Relaxed structures from a DFT study of Mg at the (10-11)[1-210] symmetric tilt grain boundary in hcp Ru

They can include metastable forms and reference structures, such as a clean host or a free molecule. Learned potentials proposed many of the starting structures, and made any amorphous part.

A periodic cell (1 Mg and 139 Ru atoms), relaxed in r2SCAN with the first 20 atoms held:
140
Lattice="6.7603 -4.8633 0 6.7603 4.8633 0 0 0 28.8611" pbc="T T T"
Ru 6.084 -2.667 0
Ru 8.788 -2.667 0
Ru 2.028 -0.428 0
Ru 4.732 -0.428 0
Ru 7.436 -0.428 0
Ru 10.14 -0.428 0
Ru 12.844 -0.428 0
Ru 4.732 2.196 0
Ru 7.436 2.196 0
Ru 10.14 2.196 0
Ru 7.436 -4.095 1.885
Ru 3.38 0.768 1.885
Ru 6.084 0.768 1.885
Ru 8.788 0.768 1.885
Ru 11.492 0.768 1.885
Ru 7.436 -4.095 26.977
Ru 3.38 0.768 26.977
Ru 6.084 0.768 26.977
Ru 8.788 0.768 26.977
Ru 11.492 0.768 26.977
Ru 4.731 -1.518 2.275
Ru 7.434 -1.518 2.275
Ru 10.138 -1.518 2.275
Ru 6.083 3.344 2.276
Ru 8.787 3.345 2.275
Ru 6.083 -3.008 3.974
Ru 8.788 -3.009 3.971
Ru 4.731 1.855 3.971
Ru 7.436 1.855 3.971
Ru 10.139 1.855 3.971
Ru 0.674 -0.391 4.293
Ru 3.379 -0.392 4.293
Ru 6.083 -0.392 4.293
Ru 8.787 -0.392 4.293
Ru 11.492 -0.391 4.293
Ru 4.731 -1.88 6.01
Ru 7.435 -1.88 6.01
Ru 10.14 -1.879 6.011
Ru 6.083 2.984 6.013
Ru 8.786 2.984 6.011
Ru 6.082 -4.124 6.358
Ru 2.026 0.742 6.356
Ru 4.731 0.742 6.357
Ru 7.433 0.742 6.357
Ru 10.139 0.741 6.356
Ru 3.378 -0.751 8.056
Ru 6.083 -0.759 8.067
Ru 8.788 -0.75 8.056
Ru 11.488 -0.75 8.057
Ru 7.437 4.113 8.057
Ru 4.728 -2.992 8.404
Ru 7.436 -2.992 8.404
Ru 3.376 1.868 8.404
Ru 6.082 1.863 8.41
Ru 8.787 1.868 8.404
Ru 2.024 0.385 10.13
Ru 4.728 0.379 10.112
Ru 7.436 0.379 10.111
Ru 10.139 0.387 10.13
Ru 12.842 0.368 10.128
Ru 3.374 -1.866 10.443
Ru 8.789 -1.867 10.442
Ru 4.723 2.992 10.445
Ru 7.438 2.992 10.445
Ru 6.081 -1.872 10.452
Ru 4.724 -3.373 12.129
Ru 7.441 -3.372 12.129
Ru 6.082 1.497 12.137
Ru 3.371 1.514 12.162
Ru 8.794 1.513 12.162
Ru 2.028 -0.788 12.546
Ru 10.133 -0.788 12.546
Ru 4.723 -0.737 12.489
Ru 7.439 -0.737 12.489
Ru 6.08 4.086 12.538
Ru 3.33 -2.239 14.431
Mg 6.081 -2.201 14.431
Ru 8.833 -2.24 14.431
Ru 0.663 0.382 14.431
Ru 3.396 0.374 14.43
Ru 8.765 0.374 14.431
Ru 11.497 0.382 14.431
Ru 6.08 0.452 14.431
Ru 4.701 2.641 14.431
Ru 7.461 2.642 14.432
Ru 2.028 -0.788 16.315
Ru 10.132 -0.788 16.315
Ru 6.08 4.086 16.324
Ru 4.722 -0.736 16.372
Ru 7.438 -0.737 16.373
Ru 4.723 -3.372 16.733
Ru 7.44 -3.372 16.733
Ru 3.37 1.514 16.699
Ru 6.082 1.497 16.724
Ru 8.793 1.514 16.7
Ru 3.373 -1.867 18.419
Ru 6.081 -1.872 18.409
Ru 8.789 -1.867 18.419
Ru 4.723 2.993 18.416
Ru 7.438 2.993 18.417
Ru 2.023 0.384 18.731
Ru 4.728 0.378 18.749
Ru 7.435 0.378 18.75
Ru 10.139 0.386 18.731
Ru 12.842 0.368 18.733
Ru 4.727 -2.993 20.457
Ru 7.435 -2.993 20.457
Ru 3.376 1.866 20.457
Ru 6.081 1.861 20.451
Ru 8.787 1.867 20.457
Ru 3.377 -0.752 20.805
Ru 6.082 -0.76 20.795
Ru 8.787 -0.751 20.805
Ru 11.488 -0.751 20.805
Ru 7.437 4.112 20.805
Ru 6.082 -4.124 22.503
Ru 2.026 0.742 22.505
Ru 4.731 0.743 22.505
Ru 7.434 0.743 22.504
Ru 10.139 0.742 22.505
Ru 6.083 2.985 22.849
Ru 4.731 -1.879 22.852
Ru 7.435 -1.879 22.852
Ru 10.14 -1.878 22.851
Ru 8.786 2.985 22.85
Ru 0.674 -0.391 24.569
Ru 3.379 -0.391 24.569
Ru 6.083 -0.392 24.569
Ru 8.787 -0.392 24.569
Ru 11.492 -0.391 24.569
Ru 6.083 -3.008 24.888
Ru 8.787 -3.009 24.891
Ru 4.731 1.855 24.891
Ru 7.435 1.855 24.891
Ru 10.139 1.854 24.891
Ru 4.731 -1.519 26.587
Ru 7.435 -1.519 26.586
Ru 10.138 -1.519 26.587
Ru 6.083 3.344 26.587
Ru 8.787 3.344 26.587

A periodic cell (1 Mg and 139 Ru atoms), relaxed in r2SCAN with the first 20 atoms held:
140
Lattice="6.7603 -4.8633 0 6.7603 4.8633 0 0 0 28.8611" pbc="T T T"
Ru 6.084 -2.667 0
Ru 8.788 -2.667 0
Ru 2.028 -0.428 0
Ru 4.732 -0.428 0
Ru 7.436 -0.428 0
Ru 10.14 -0.428 0
Ru 12.844 -0.428 0
Ru 4.732 2.196 0
Ru 7.436 2.196 0
Ru 10.14 2.196 0
Ru 7.436 -4.095 1.885
Ru 3.38 0.768 1.885
Ru 6.084 0.768 1.885
Ru 8.788 0.768 1.885
Ru 11.492 0.768 1.885
Ru 7.436 -4.095 26.977
Ru 3.38 0.768 26.977
Ru 6.084 0.768 26.977
Ru 8.788 0.768 26.977
Ru 11.492 0.768 26.977
Ru 4.731 -1.517 2.276
Ru 7.435 -1.519 2.277
Ru 10.138 -1.517 2.276
Ru 6.083 3.346 2.275
Ru 8.786 3.346 2.276
Ru 6.084 -3.008 3.97
Ru 8.787 -3.009 3.971
Ru 4.733 1.856 3.974
Ru 7.435 1.856 3.975
Ru 10.138 1.856 3.974
Ru 0.675 -0.393 4.293
Ru 3.378 -0.389 4.294
Ru 6.084 -0.391 4.295
Ru 8.786 -0.391 4.295
Ru 11.491 -0.389 4.295
Ru 4.729 -1.878 6.01
Ru 7.435 -1.884 6.022
Ru 10.141 -1.878 6.01
Ru 6.081 2.988 6.009
Ru 8.788 2.988 6.009
Ru 6.08 -4.116 6.357
Ru 2.027 0.747 6.357
Ru 4.729 0.742 6.357
Ru 7.434 0.738 6.363
Ru 10.139 0.742 6.357
Ru 6.083 -0.747 8.048
Ru 8.786 -0.747 8.048
Ru 3.372 -0.741 8.076
Ru 11.496 -0.74 8.076
Ru 7.435 4.103 8.07
Ru 4.73 -2.99 8.403
Ru 7.433 -2.994 8.422
Ru 3.376 1.873 8.404
Ru 6.081 1.867 8.409
Ru 8.785 1.866 8.409
Ru 2.036 0.361 10.1
Ru 4.717 0.387 10.126
Ru 7.433 0.363 10.13
Ru 10.151 0.387 10.127
Ru 12.831 0.361 10.1
Ru 6.067 -1.836 10.419
Ru 8.799 -1.834 10.419
Ru 3.373 -1.877 10.46
Ru 4.732 2.986 10.459
Ru 7.433 3.004 10.458
Ru 4.697 -3.363 12.163
Mg 7.433 -3.313 12.183
Ru 3.409 1.5 12.164
Ru 6.066 1.491 12.152
Ru 8.8 1.491 12.152
Ru 4.745 -0.803 12.548
Ru 10.119 -0.803 12.548
Ru 7.432 -0.684 12.518
Ru 2.032 -0.839 12.559
Ru 6.072 4.025 12.56
Ru 3.39 -2.227 14.44
Ru 3.369 0.398 14.424
Ru 6.076 0.402 14.438
Ru 8.788 0.401 14.438
Ru 11.495 0.399 14.423
Ru 4.713 2.637 14.439
Ru 7.432 2.647 14.391
Ru 6.067 -2.21 14.508
Ru 8.798 -2.21 14.508
Ru 0.673 0.381 14.454
Ru 2.016 -0.771 16.329
Ru 4.722 -0.785 16.324
Ru 7.432 -0.782 16.328
Ru 10.142 -0.784 16.324
Ru 6.088 4.093 16.33
Ru 4.728 -3.368 16.706
Ru 7.433 -3.353 16.718
Ru 3.379 1.496 16.706
Ru 6.081 1.51 16.719
Ru 8.786 1.51 16.718
Ru 3.38 -1.87 18.412
Ru 6.078 -1.872 18.414
Ru 8.788 -1.872 18.414
Ru 4.726 2.993 18.412
Ru 7.433 2.992 18.415
Ru 2.025 0.373 18.741
Ru 4.732 0.377 18.731
Ru 7.433 0.374 18.734
Ru 10.134 0.377 18.731
Ru 12.841 0.373 18.741
Ru 4.729 -3.001 20.453
Ru 7.433 -2.998 20.454
Ru 3.377 1.863 20.453
Ru 6.081 1.866 20.454
Ru 8.785 1.865 20.454
Ru 3.378 -0.756 20.799
Ru 6.081 -0.754 20.802
Ru 8.787 -0.754 20.801
Ru 11.49 -0.756 20.799
Ru 7.434 4.106 20.799
Ru 6.082 -4.122 22.502
Ru 2.026 0.741 22.502
Ru 4.73 0.739 22.503
Ru 7.434 0.74 22.502
Ru 10.138 0.739 22.503
Ru 4.731 -1.881 22.849
Ru 7.435 -1.88 22.849
Ru 10.139 -1.881 22.849
Ru 6.082 2.983 22.849
Ru 8.788 2.983 22.849
Ru 0.675 -0.392 24.568
Ru 3.379 -0.392 24.568
Ru 6.083 -0.392 24.567
Ru 8.787 -0.392 24.567
Ru 11.491 -0.392 24.568
Ru 6.083 -3.01 24.889
Ru 8.788 -3.01 24.889
Ru 4.731 1.854 24.89
Ru 7.435 1.854 24.889
Ru 10.139 1.854 24.89
Ru 4.73 -1.519 26.586
Ru 7.435 -1.52 26.586
Ru 10.139 -1.52 26.586
Ru 6.083 3.345 26.586
Ru 8.787 3.345 26.586

A periodic cell (1 Mg and 139 Ru atoms), relaxed in r2SCAN with the first 20 atoms held:
140
Lattice="6.7603 -4.8633 0 6.7603 4.8633 0 0 0 28.8611" pbc="T T T"
Ru 6.084 -2.667 0
Ru 8.788 -2.667 0
Ru 2.028 -0.428 0
Ru 4.732 -0.428 0
Ru 7.436 -0.428 0
Ru 10.14 -0.428 0
Ru 12.844 -0.428 0
Ru 4.732 2.196 0
Ru 7.436 2.196 0
Ru 10.14 2.196 0
Ru 7.436 -4.095 1.885
Ru 3.38 0.768 1.885
Ru 6.084 0.768 1.885
Ru 8.788 0.768 1.885
Ru 11.492 0.768 1.885
Ru 7.436 -4.095 26.977
Ru 3.38 0.768 26.977
Ru 6.084 0.768 26.977
Ru 8.788 0.768 26.977
Ru 11.492 0.768 26.977
Ru 4.73 -1.518 2.276
Ru 7.435 -1.517 2.279
Ru 10.139 -1.518 2.276
Ru 6.082 3.345 2.275
Ru 8.787 3.345 2.275
Ru 6.083 -3.007 3.973
Ru 8.789 -3.007 3.973
Ru 4.732 1.856 3.974
Ru 7.436 1.856 3.975
Ru 10.139 1.856 3.974
Ru 0.675 -0.388 4.296
Ru 3.379 -0.389 4.295
Ru 6.083 -0.391 4.294
Ru 8.787 -0.391 4.294
Ru 11.492 -0.389 4.295
Ru 4.73 -1.88 6.016
Ru 7.435 -1.877 6.013
Ru 10.141 -1.88 6.016
Ru 6.081 2.986 6.012
Ru 8.789 2.986 6.012
Ru 6.083 -4.12 6.356
Ru 2.026 0.743 6.357
Ru 4.728 0.743 6.359
Ru 7.434 0.74 6.366
Ru 10.14 0.743 6.359
Ru 3.38 -0.756 8.065
Ru 11.491 -0.756 8.065
Ru 6.079 -0.745 8.059
Ru 8.791 -0.746 8.059
Ru 7.435 4.109 8.065
Ru 4.736 -2.991 8.416
Ru 7.434 -3 8.419
Ru 3.371 1.872 8.416
Ru 6.078 1.873 8.403
Ru 8.789 1.873 8.403
Ru 2.026 0.374 10.13
Ru 4.737 0.379 10.141
Ru 7.434 0.412 10.108
Ru 10.131 0.379 10.141
Ru 12.842 0.374 10.13
Ru 6.061 -1.878 10.427
Ru 8.807 -1.878 10.427
Ru 3.386 -1.863 10.452
Ru 4.721 3.001 10.452
Ru 7.433 2.984 10.467
Ru 6.076 1.525 12.147
Ru 8.792 1.525 12.147
Ru 7.434 -3.453 12.156
Ru 4.746 -3.348 12.157
Ru 3.362 1.515 12.157
Mg 7.433 -0.865 12.524
Ru 4.688 -0.785 12.544
Ru 10.177 -0.786 12.544
Ru 2.047 -0.79 12.551
Ru 6.059 4.074 12.551
Ru 3.382 -2.209 14.444
Ru 0.672 0.405 14.442
Ru 3.385 0.401 14.436
Ru 6.097 0.419 14.43
Ru 8.768 0.419 14.431
Ru 11.48 0.401 14.436
Ru 4.724 2.654 14.442
Ru 6.07 -2.248 14.516
Ru 8.796 -2.248 14.515
Ru 7.433 2.642 14.45
Ru 2.025 -0.779 16.325
Ru 4.73 -0.771 16.327
Ru 7.431 -0.79 16.31
Ru 10.133 -0.771 16.327
Ru 6.078 4.085 16.325
Ru 4.731 -3.351 16.704
Ru 7.433 -3.359 16.711
Ru 3.375 1.513 16.703
Ru 6.083 1.507 16.712
Ru 8.783 1.507 16.712
Ru 3.379 -1.868 18.412
Ru 6.08 -1.865 18.415
Ru 8.786 -1.865 18.415
Ru 4.726 2.995 18.412
Ru 7.433 2.986 18.404
Ru 2.026 0.376 18.738
Ru 4.729 0.378 18.737
Ru 7.433 0.377 18.728
Ru 10.137 0.378 18.737
Ru 12.839 0.376 18.739
Ru 4.729 -2.996 20.452
Ru 7.433 -2.999 20.453
Ru 3.376 1.867 20.452
Ru 6.081 1.865 20.453
Ru 8.785 1.866 20.452
Ru 3.376 -0.754 20.798
Ru 6.083 -0.754 20.801
Ru 8.785 -0.754 20.801
Ru 11.491 -0.754 20.797
Ru 7.434 4.108 20.795
Ru 6.082 -4.122 22.502
Ru 2.025 0.742 22.502
Ru 4.73 0.741 22.502
Ru 7.434 0.741 22.501
Ru 10.138 0.742 22.502
Ru 4.731 -1.879 22.848
Ru 7.435 -1.878 22.847
Ru 10.139 -1.879 22.849
Ru 6.083 2.984 22.849
Ru 8.787 2.984 22.848
Ru 0.675 -0.391 24.567
Ru 3.379 -0.391 24.567
Ru 6.083 -0.391 24.567
Ru 8.787 -0.391 24.567
Ru 11.491 -0.391 24.567
Ru 6.083 -3.009 24.889
Ru 8.787 -3.009 24.889
Ru 4.731 1.855 24.888
Ru 7.435 1.855 24.888
Ru 10.139 1.855 24.888
Ru 4.73 -1.519 26.586
Ru 7.434 -1.519 26.585
Ru 10.139 -1.519 26.586
Ru 6.083 3.344 26.586
Ru 8.786 3.344 26.586

A periodic cell (1 Mg and 139 Ru atoms), relaxed in r2SCAN with the first 20 atoms held:
140
Lattice="6.7603 -4.8633 0 6.7603 4.8633 0 0 0 28.8611" pbc="T T T"
Ru 6.084 -2.667 0
Ru 8.788 -2.667 0
Ru 2.028 -0.428 0
Ru 4.732 -0.428 0
Ru 7.436 -0.428 0
Ru 10.14 -0.428 0
Ru 12.844 -0.428 0
Ru 4.732 2.196 0
Ru 7.436 2.196 0
Ru 10.14 2.196 0
Ru 7.436 -4.095 1.885
Ru 3.38 0.768 1.885
Ru 6.084 0.768 1.885
Ru 8.788 0.768 1.885
Ru 11.492 0.768 1.885
Ru 7.436 -4.095 26.977
Ru 3.38 0.768 26.977
Ru 6.084 0.768 26.977
Ru 8.788 0.768 26.977
Ru 11.492 0.768 26.977
Ru 4.73 -1.518 2.277
Ru 7.434 -1.517 2.278
Ru 10.139 -1.518 2.277
Ru 6.082 3.344 2.276
Ru 8.787 3.344 2.275
Ru 6.083 -3.009 3.973
Ru 8.788 -3.009 3.972
Ru 4.731 1.854 3.974
Ru 7.435 1.856 3.975
Ru 10.14 1.855 3.974
Ru 0.675 -0.39 4.298
Ru 3.378 -0.392 4.295
Ru 6.083 -0.392 4.294
Ru 8.786 -0.392 4.295
Ru 11.491 -0.392 4.295
Ru 4.731 -1.878 6.016
Ru 7.434 -1.88 6.015
Ru 10.139 -1.878 6.016
Ru 6.083 2.983 6.014
Ru 8.787 2.983 6.014
Ru 6.081 -4.123 6.359
Ru 2.026 0.741 6.359
Ru 4.73 0.743 6.363
Ru 7.434 0.743 6.362
Ru 10.137 0.743 6.363
Ru 3.379 -0.754 8.067
Ru 6.082 -0.753 8.063
Ru 8.787 -0.754 8.062
Ru 11.49 -0.754 8.067
Ru 7.435 4.113 8.063
Ru 4.73 -2.995 8.409
Ru 7.433 -2.997 8.415
Ru 3.377 1.868 8.409
Ru 6.081 1.867 8.407
Ru 8.785 1.867 8.407
Ru 2.025 0.385 10.131
Ru 4.729 0.377 10.127
Ru 7.433 0.381 10.131
Ru 10.139 0.377 10.128
Ru 12.841 0.385 10.13
Ru 6.075 -1.862 10.446
Ru 8.79 -1.862 10.446
Ru 3.366 -1.865 10.463
Ru 4.74 2.998 10.462
Ru 7.433 2.991 10.466
Ru 7.435 -3.326 12.131
Ru 4.739 -3.364 12.15
Ru 3.368 1.498 12.15
Ru 6.081 1.499 12.16
Ru 8.786 1.498 12.159
Ru 2.061 -0.797 12.5
Ru 4.724 -0.773 12.531
Ru 10.141 -0.773 12.531
Ru 6.044 4.067 12.499
Ru 7.432 -0.793 12.564
Ru 3.361 -2.187 14.431
Ru 6.108 -2.175 14.43
Ru 8.758 -2.176 14.43
Mg 0.671 0.364 14.431
Ru 3.392 0.422 14.431
Ru 6.055 0.408 14.431
Ru 8.81 0.408 14.43
Ru 11.472 0.422 14.431
Ru 7.433 2.579 14.43
Ru 4.744 2.676 14.431
Ru 4.724 -0.774 16.33
Ru 7.432 -0.793 16.297
Ru 10.14 -0.774 16.33
Ru 2.061 -0.796 16.361
Ru 6.043 4.067 16.362
Ru 4.738 -3.364 16.711
Ru 7.434 -3.325 16.73
Ru 3.368 1.499 16.711
Ru 6.081 1.5 16.702
Ru 8.785 1.499 16.702
Ru 3.366 -1.864 18.398
Ru 6.075 -1.862 18.415
Ru 8.79 -1.862 18.415
Ru 4.74 2.999 18.399
Ru 7.433 2.991 18.396
Ru 2.025 0.385 18.731
Ru 4.728 0.377 18.733
Ru 7.433 0.38 18.73
Ru 10.138 0.377 18.733
Ru 12.841 0.385 18.731
Ru 7.433 -2.998 20.446
Ru 4.729 -2.996 20.452
Ru 3.377 1.867 20.453
Ru 6.081 1.866 20.454
Ru 8.785 1.865 20.454
Ru 3.379 -0.755 20.794
Ru 6.081 -0.754 20.799
Ru 8.787 -0.754 20.799
Ru 11.489 -0.755 20.794
Ru 7.434 4.112 20.799
Ru 6.081 -4.123 22.502
Ru 2.027 0.741 22.502
Ru 4.731 0.743 22.498
Ru 7.434 0.743 22.499
Ru 10.138 0.743 22.498
Ru 4.731 -1.878 22.846
Ru 7.435 -1.879 22.847
Ru 10.139 -1.878 22.845
Ru 6.083 2.984 22.848
Ru 8.787 2.984 22.848
Ru 0.675 -0.39 24.564
Ru 3.378 -0.391 24.567
Ru 6.083 -0.391 24.568
Ru 8.787 -0.391 24.567
Ru 11.492 -0.391 24.566
Ru 6.082 -3.009 24.889
Ru 8.788 -3.009 24.889
Ru 4.731 1.854 24.887
Ru 7.435 1.855 24.886
Ru 10.139 1.854 24.887
Ru 4.731 -1.519 26.585
Ru 7.435 -1.518 26.584
Ru 10.139 -1.519 26.585
Ru 6.082 3.343 26.586
Ru 8.787 3.343 26.586

A slab (1 Mg and 139 Ru atoms), relaxed in r2SCAN with the first 20 atoms held:
140
Lattice="6.7603 -4.8633 0 6.7603 4.8633 0 0 0 39.89" pbc="T T F"
Ru 7.432 -4.081 17.035
Ru 3.376 0.782 17.035
Ru 6.08 0.782 17.035
Ru 8.784 0.782 17.035
Ru 11.488 0.782 17.035
Ru 6.08 -2.662 18.92
Ru 8.784 -2.662 18.92
Ru 2.024 -0.418 18.92
Ru 4.728 -0.418 18.92
Ru 7.432 -0.418 18.92
Ru 10.136 -0.418 18.92
Ru 12.84 -0.418 18.92
Ru 4.728 2.201 18.92
Ru 7.432 2.201 18.92
Ru 10.136 2.201 18.92
Ru 7.432 -4.086 20.806
Ru 3.376 0.777 20.806
Ru 6.08 0.777 20.806
Ru 8.784 0.777 20.806
Ru 11.488 0.777 20.806
Ru 2.024 -0.717 6.504
Ru 4.728 -0.717 6.504
Ru 7.432 -0.717 6.504
Ru 10.136 -0.717 6.504
Ru 6.08 4.147 6.504
Ru 4.727 -3.374 6.784
Ru 7.431 -3.374 6.784
Ru 3.374 1.489 6.784
Ru 6.079 1.489 6.784
Ru 8.783 1.489 6.784
Ru 3.374 -1.839 8.44
Ru 6.078 -1.839 8.44
Ru 8.783 -1.839 8.44
Ru 4.726 3.024 8.44
Ru 7.43 3.024 8.44
Ru 2.021 0.398 8.765
Ru 4.726 0.398 8.765
Ru 7.43 0.398 8.765
Ru 10.134 0.398 8.765
Ru 12.838 0.398 8.765
Ru 4.727 -2.984 10.515
Ru 7.431 -2.984 10.515
Ru 3.375 1.879 10.515
Ru 6.079 1.88 10.515
Ru 8.783 1.88 10.515
Ru 3.375 -0.74 10.854
Ru 6.08 -0.74 10.854
Ru 8.784 -0.74 10.854
Ru 11.488 -0.74 10.854
Ru 7.432 4.123 10.854
Ru 6.08 -4.108 12.553
Ru 2.023 0.755 12.553
Ru 4.727 0.755 12.553
Ru 7.432 0.756 12.553
Ru 10.136 0.756 12.553
Ru 4.727 -1.864 12.904
Ru 7.431 -1.864 12.904
Ru 10.135 -1.864 12.904
Ru 6.079 2.999 12.904
Ru 8.783 2.999 12.904
Ru 0.671 -0.38 14.626
Ru 3.375 -0.38 14.626
Ru 6.08 -0.38 14.626
Ru 8.784 -0.38 14.626
Ru 11.488 -0.38 14.626
Ru 6.08 -2.996 14.942
Ru 8.784 -2.996 14.942
Ru 4.728 1.867 14.942
Ru 7.432 1.867 14.942
Ru 10.136 1.867 14.942
Ru 4.727 -1.507 16.642
Ru 7.431 -1.507 16.642
Ru 10.136 -1.507 16.642
Ru 6.079 3.356 16.642
Ru 8.783 3.356 16.642
Ru 4.727 -1.509 21.198
Ru 7.432 -1.508 21.199
Ru 10.136 -1.509 21.198
Ru 6.079 3.354 21.197
Ru 8.784 3.354 21.197
Ru 6.08 -2.998 22.895
Ru 8.785 -2.998 22.895
Ru 4.728 1.864 22.897
Ru 7.432 1.864 22.898
Ru 10.136 1.864 22.897
Ru 0.671 -0.38 23.218
Ru 3.376 -0.383 23.217
Ru 6.08 -0.382 23.217
Ru 8.784 -0.382 23.217
Ru 11.488 -0.382 23.217
Ru 4.728 -1.868 24.938
Ru 7.432 -1.868 24.938
Ru 10.135 -1.868 24.938
Ru 6.079 2.995 24.937
Ru 8.784 2.994 24.937
Ru 6.079 -4.113 25.281
Ru 2.024 0.751 25.281
Ru 4.728 0.753 25.285
Ru 7.431 0.753 25.284
Ru 10.135 0.753 25.285
Ru 3.376 -0.741 26.993
Ru 6.079 -0.74 26.99
Ru 8.785 -0.74 26.99
Ru 11.488 -0.741 26.993
Ru 7.432 4.124 26.987
Ru 4.725 -2.985 27.334
Ru 7.432 -2.99 27.339
Ru 3.377 1.878 27.334
Ru 6.081 1.88 27.331
Ru 8.781 1.88 27.331
Ru 2.025 0.39 29.034
Ru 4.731 0.378 29.037
Ru 7.431 0.383 29.038
Ru 10.133 0.377 29.037
Ru 12.838 0.39 29.033
Ru 3.365 -1.853 29.392
Ru 6.084 -1.863 29.381
Ru 8.778 -1.863 29.381
Ru 4.737 3.01 29.393
Ru 7.431 3.006 29.388
Ru 4.734 -3.347 31.12
Ru 7.431 -3.332 31.125
Ru 3.367 1.516 31.12
Ru 6.071 1.508 31.12
Ru 8.791 1.508 31.119
Ru 2.019 -0.719 31.433
Ru 4.723 -0.732 31.45
Ru 7.431 -0.727 31.444
Ru 10.14 -0.733 31.45
Ru 6.084 4.145 31.432
Ru 6.084 -2.266 33.098
Ru 8.778 -2.267 33.099
Ru 3.34 -2.202 33.107
Ru 7.432 2.502 33.113
Ru 4.762 2.661 33.107
Ru 3.428 0.426 33.39
Ru 6.047 0.39 33.375
Ru 8.816 0.389 33.374
Ru 11.437 0.426 33.39
Mg 0.672 0.258 33.902

A slab (1 Mg and 140 Ru atoms), relaxed in r2SCAN with the first 20 atoms held:
141
Lattice="6.7603 -4.8633 0 6.7603 4.8633 0 0 0 39.89" pbc="T T F"
Ru 7.432 -4.081 17.035
Ru 3.376 0.782 17.035
Ru 6.08 0.782 17.035
Ru 8.784 0.782 17.035
Ru 11.488 0.782 17.035
Ru 6.08 -2.662 18.92
Ru 8.784 -2.662 18.92
Ru 2.024 -0.418 18.92
Ru 4.728 -0.418 18.92
Ru 7.432 -0.418 18.92
Ru 10.136 -0.418 18.92
Ru 12.84 -0.418 18.92
Ru 4.728 2.201 18.92
Ru 7.432 2.201 18.92
Ru 10.136 2.201 18.92
Ru 7.432 -4.086 20.806
Ru 3.376 0.777 20.806
Ru 6.08 0.777 20.806
Ru 8.784 0.777 20.806
Ru 11.488 0.777 20.806
Mg 6.079 -2.356 4.757
Ru 2.038 -0.719 6.503
Ru 4.709 -0.693 6.479
Ru 7.449 -0.693 6.48
Ru 10.122 -0.719 6.503
Ru 6.08 4.142 6.492
Ru 7.454 -3.396 6.785
Ru 3.38 1.493 6.785
Ru 6.078 1.493 6.772
Ru 8.777 1.492 6.784
Ru 11.465 1.468 6.785
Ru 3.38 -1.835 8.437
Ru 6.079 -1.839 8.427
Ru 8.777 -1.834 8.437
Ru 4.728 3.022 8.439
Ru 7.429 3.022 8.438
Ru 2.03 0.397 8.777
Ru 4.728 0.408 8.783
Ru 7.428 0.408 8.783
Ru 10.125 0.397 8.777
Ru 12.839 0.392 8.762
Ru 4.729 -2.985 10.51
Ru 7.429 -2.985 10.51
Ru 3.377 1.881 10.519
Ru 6.079 1.874 10.511
Ru 8.781 1.882 10.518
Ru 3.375 -0.739 10.854
Ru 6.08 -0.744 10.851
Ru 8.784 -0.739 10.854
Ru 11.49 -0.739 10.857
Ru 7.43 4.124 10.857
Ru 6.08 -4.108 12.555
Ru 2.024 0.757 12.553
Ru 4.727 0.754 12.553
Ru 7.432 0.754 12.552
Ru 10.135 0.757 12.553
Ru 4.729 -1.866 12.904
Ru 7.43 -1.866 12.904
Ru 10.136 -1.864 12.905
Ru 6.079 2.998 12.906
Ru 8.783 2.999 12.905
Ru 0.671 -0.38 14.626
Ru 3.376 -0.38 14.625
Ru 6.08 -0.381 14.626
Ru 8.783 -0.38 14.625
Ru 11.488 -0.38 14.626
Ru 6.08 -2.997 14.942
Ru 8.784 -2.996 14.942
Ru 4.728 1.867 14.943
Ru 7.431 1.867 14.943
Ru 10.136 1.867 14.942
Ru 4.727 -1.507 16.642
Ru 7.432 -1.507 16.642
Ru 10.136 -1.507 16.642
Ru 6.079 3.356 16.642
Ru 8.783 3.356 16.642
Ru 4.727 -1.509 21.198
Ru 7.432 -1.509 21.198
Ru 10.136 -1.509 21.198
Ru 6.08 3.355 21.198
Ru 8.784 3.355 21.198
Ru 6.08 -2.999 22.896
Ru 8.785 -2.999 22.896
Ru 4.728 1.865 22.896
Ru 7.432 1.865 22.896
Ru 10.136 1.865 22.896
Ru 0.672 -0.382 23.217
Ru 3.376 -0.382 23.217
Ru 6.08 -0.382 23.217
Ru 8.784 -0.382 23.217
Ru 11.488 -0.382 23.217
Ru 4.728 -1.869 24.938
Ru 7.432 -1.869 24.938
Ru 10.136 -1.869 24.938
Ru 6.08 2.994 24.938
Ru 8.784 2.995 24.938
Ru 6.079 -4.112 25.282
Ru 2.023 0.751 25.282
Ru 4.727 0.751 25.282
Ru 7.431 0.751 25.282
Ru 10.136 0.751 25.282
Ru 3.376 -0.74 26.99
Ru 6.08 -0.74 26.99
Ru 8.784 -0.74 26.99
Ru 11.488 -0.74 26.99
Ru 7.432 4.123 26.99
Ru 4.728 -2.986 27.335
Ru 7.432 -2.986 27.335
Ru 3.376 1.877 27.335
Ru 6.08 1.877 27.335
Ru 8.784 1.877 27.335
Ru 2.024 0.383 29.037
Ru 4.728 0.383 29.037
Ru 7.432 0.383 29.037
Ru 10.136 0.383 29.037
Ru 12.84 0.383 29.037
Ru 3.375 -1.86 29.378
Ru 6.079 -1.86 29.378
Ru 8.783 -1.86 29.378
Ru 4.727 3.003 29.378
Ru 7.431 3.003 29.378
Ru 4.726 -3.342 31.127
Ru 7.43 -3.342 31.127
Ru 3.374 1.522 31.127
Ru 6.078 1.522 31.127
Ru 8.782 1.522 31.127
Ru 2.023 -0.715 31.451
Ru 4.727 -0.715 31.451
Ru 7.431 -0.715 31.451
Ru 10.135 -0.715 31.451
Ru 6.079 4.148 31.451
Ru 3.375 -2.251 33.108
Ru 6.079 -2.251 33.108
Ru 8.783 -2.251 33.108
Ru 4.727 2.612 33.108
Ru 7.431 2.612 33.108
Ru 0.671 0.406 33.388
Ru 3.376 0.406 33.388
Ru 6.08 0.406 33.388
Ru 8.784 0.406 33.388
Ru 11.488 0.406 33.388
